Relaxed structures: In0.5625Ga0.4375As/In0.625Ga0.375As on In0.625Al0.375As(001)

Each layer is strained to the substrate's lattice, and an alloy is one quasirandom cell.

A superlattice of the two layers (48 As, 18 Ga and 30 In atoms), relaxed in r2SCAN:
96
Lattice="8.3835 0 0 0 8.3835 0 0 0 35.3465" pbc="T T T"
Ga 4.203 4.214 0.84
In 8.378 4.206 0.811
In 8.372 8.362 0.832
In 4.202 8.37 0.882
As 2.186 4.273 2.243
As 6.205 4.191 2.294
As 2.082 8.29 2.399
As 6.3 0.006 2.451
Ga 6.275 2.153 3.73
Ga 2.111 6.227 3.721
Ga 6.277 6.235 3.712
In 2.108 2.144 3.773
As 4.199 6.194 5.072
As 8.38 6.178 5.052
As 4.313 2.187 5.195
As 8.265 2.196 5.173
Ga 4.232 4.229 6.556
Ga 8.346 4.227 6.55
In 4.234 8.343 6.577
In 8.338 8.341 6.575
As 2.096 4.196 7.844
As 6.291 4.299 7.967
As 2.103 0.007 8.055
As 6.275 8.277 8.181
In 2.117 2.167 9.511
In 6.277 2.158 9.519
In 2.115 6.227 9.504
Ga 6.278 6.225 9.509
As 8.279 6.264 10.912
As 0.007 2.1 11.038
As 4.305 6.164 10.981
As 4.196 2.213 11.105
Ga 4.237 4.23 12.509
In 8.348 4.226 12.526
In 4.233 8.342 12.466
In 8.337 8.332 12.521
As 2.202 4.307 13.894
As 6.19 4.196 14.025
As 2.119 8.261 13.989
As 6.256 0 14.122
In 2.133 2.123 15.353
Ga 6.242 2.13 15.42
Ga 2.142 6.25 15.388
Ga 6.25 6.258 15.416
As 0.013 6.261 16.683
As 8.299 2.115 16.755
As 4.187 6.208 16.811
As 4.267 2.18 16.882
Ga 4.205 4.212 18.267
In 8.382 4.21 18.302
In 4.199 8.367 18.323
In 8.377 8.361 18.259
As 2.217 4.193 19.724
As 6.175 4.215 19.723
As 2.079 0.001 19.845
As 6.306 8.368 19.844
In 6.251 2.138 21.31
In 6.25 6.252 21.349
In 2.138 2.135 21.355
In 2.139 6.251 21.356
As 8.363 2.207 22.842
As 8.372 6.18 22.854
As 4.22 2.094 22.957
As 4.21 6.293 22.971
Ga 4.225 0.005 24.313
In 8.337 0.004 24.287
Ga 4.221 4.191 24.293
Ga 8.346 4.191 24.274
As 2.087 4.191 25.545
As 2.193 0.002 25.655
As 6.285 4.193 25.708
As 6.178 0.002 25.82
In 2.123 2.135 27.137
Ga 6.248 2.135 27.132
In 2.123 6.25 27.138
Ga 6.248 6.251 27.135
As 8.278 2.088 28.517
As 8.278 6.297 28.523
As 4.287 2.21 28.622
As 4.288 6.175 28.629
In 4.231 0.005 30.056
In 8.336 0.005 30.098
Ga 4.237 4.188 30.084
In 8.347 4.189 30.063
As 2.196 4.189 31.473
As 2.115 0.004 31.584
As 6.194 4.179 31.557
As 6.259 0.015 31.674
In 2.146 2.132 33.111
In 2.148 6.253 33.101
In 6.246 6.253 33.134
In 6.243 2.134 33.184
As 0.023 2.097 34.638
As 0.007 6.281 34.598
As 4.197 6.201 34.744
As 4.173 2.19 34.784
